Relaxed structures from a DFT study of CCHC(O)CHCCHC adsorbed on Ru(0001)

They can include metastable forms and reference structures, such as a clean host or a free molecule. Learned potentials proposed many of the starting structures, and made any amorphous part.

A slab (C7H3ORu64), relaxed in rev-vdW-DF2 with the first 32 atoms held:
75
Lattice="10.8425 0 0 -5.4212 9.3898 0 0 0 22.5" pbc="T T F"
Ru 0 1.565 6
Ru 2.711 1.565 6
Ru 5.421 1.565 6
Ru 8.132 1.565 6
Ru -1.355 3.912 6
Ru 1.355 3.912 6
Ru 4.066 3.912 6
Ru 6.777 3.912 6
Ru -2.711 6.26 6
Ru 0 6.26 6
Ru 2.711 6.26 6
Ru 5.421 6.26 6
Ru -4.066 8.607 6
Ru -1.355 8.607 6
Ru 1.355 8.607 6
Ru 4.066 8.607 6
Ru 1.355 0.783 8.138
Ru 4.066 0.783 8.138
Ru 6.777 0.783 8.138
Ru 9.487 0.783 8.138
Ru 0 3.13 8.138
Ru 2.711 3.13 8.138
Ru 5.421 3.13 8.138
Ru 8.132 3.13 8.138
Ru -1.355 5.477 8.138
Ru 1.355 5.477 8.138
Ru 4.066 5.477 8.138
Ru 6.777 5.477 8.138
Ru -2.711 7.825 8.138
Ru 0 7.825 8.138
Ru 2.711 7.825 8.138
Ru 5.421 7.825 8.138
Ru -0.008 1.533 10.224
Ru 5.449 1.57 10.25
Ru 8.157 1.55 10.276
Ru 2.695 1.554 10.261
Ru -1.366 3.909 10.254
Ru 1.369 3.926 10.259
Ru 4.079 3.919 10.25
Ru 6.773 3.914 10.266
Ru 5.43 6.248 10.28
Ru -2.694 6.259 10.278
Ru 0.014 6.265 10.299
Ru 2.703 6.257 10.289
Ru -4.071 8.601 10.29
Ru -1.346 8.588 10.252
Ru 1.348 8.595 10.281
Ru 4.071 8.605 10.276
Ru 4.101 0.835 12.318
Ru 6.838 0.806 12.33
Ru 2.755 3.131 12.321
Ru 5.452 3.138 12.308
Ru 8.089 3.144 12.316
Ru -0.022 3.158 12.284
Ru -1.375 5.436 12.322
Ru 4.091 5.487 12.322
Ru 6.794 5.474 12.338
Ru 5.429 7.776 12.34
Ru 9.439 0.747 12.438
Ru -2.803 7.772 12.405
Ru 2.684 7.84 12.353
Ru 1.397 0.75 12.498
Ru 1.359 5.464 12.465
Ru 0.046 7.812 12.457
C -1.433 8.607 13.607
C -0.039 1.575 13.652
C 2.69 1.279 14.047
C 3.769 0.392 14.428
C 2.642 2.684 14.447
C 0.095 2.793 14.392
C 1.409 3.474 14.411
O 1.447 4.786 14.525
H 3.453 3.122 15.042
H -0.698 3.228 15.006
H 4.482 0.677 15.214

A slab (C7H3ORu64), relaxed in rev-vdW-DF2 with the first 32 atoms held:
75
Lattice="10.8425 0 0 -5.4212 9.3898 0 0 0 22.5" pbc="T T F"
Ru 0 1.565 6
Ru 2.711 1.565 6
Ru 5.421 1.565 6
Ru 8.132 1.565 6
Ru -1.355 3.912 6
Ru 1.355 3.912 6
Ru 4.066 3.912 6
Ru 6.777 3.912 6
Ru -2.711 6.26 6
Ru 0 6.26 6
Ru 2.711 6.26 6
Ru 5.421 6.26 6
Ru -4.066 8.607 6
Ru -1.355 8.607 6
Ru 1.355 8.607 6
Ru 4.066 8.607 6
Ru 1.355 0.783 8.138
Ru 4.066 0.783 8.138
Ru 6.777 0.783 8.138
Ru 9.487 0.783 8.138
Ru 0 3.13 8.138
Ru 2.711 3.13 8.138
Ru 5.421 3.13 8.138
Ru 8.132 3.13 8.138
Ru -1.355 5.477 8.138
Ru 1.355 5.477 8.138
Ru 4.066 5.477 8.138
Ru 6.777 5.477 8.138
Ru -2.711 7.825 8.138
Ru 0 7.825 8.138
Ru 2.711 7.825 8.138
Ru 5.421 7.825 8.138
Ru 0.008 1.577 10.232
Ru -1.339 8.609 10.242
Ru 2.716 1.573 10.289
Ru 5.434 1.55 10.273
Ru 8.139 1.573 10.272
Ru -1.334 3.895 10.273
Ru 1.36 3.904 10.268
Ru 4.08 3.913 10.276
Ru 6.776 3.915 10.268
Ru -2.704 6.236 10.253
Ru 0.002 6.268 10.274
Ru 2.719 6.258 10.276
Ru 5.426 6.253 10.259
Ru -4.076 8.619 10.269
Ru 1.353 8.605 10.283
Ru 4.08 8.596 10.284
Ru 6.81 0.807 12.33
Ru 5.429 3.116 12.331
Ru 2.759 3.152 12.338
Ru 8.101 3.158 12.322
Ru -1.34 5.411 12.326
Ru 1.337 5.496 12.342
Ru 4.065 5.474 12.327
Ru 6.784 5.454 12.317
Ru -2.738 7.77 12.322
Ru 2.682 7.806 12.338
Ru 9.44 0.764 12.358
Ru 4.077 0.896 12.395
Ru 0.011 3.195 12.42
Ru 0.052 7.794 12.434
Ru 5.414 7.788 12.404
Ru 1.414 0.756 12.477
C 0.021 1.615 13.634
C -1.352 8.679 13.584
C -3.767 8.809 14.045
C -2.463 8.312 14.425
C 9.945 1.01 14.521
C 5.85 8.195 14.532
C 4.696 9.005 15.031
H 9.234 1.606 15.101
H 5.962 7.284 15.138
H -2.358 7.576 15.233
O 3.902 8.536 15.843
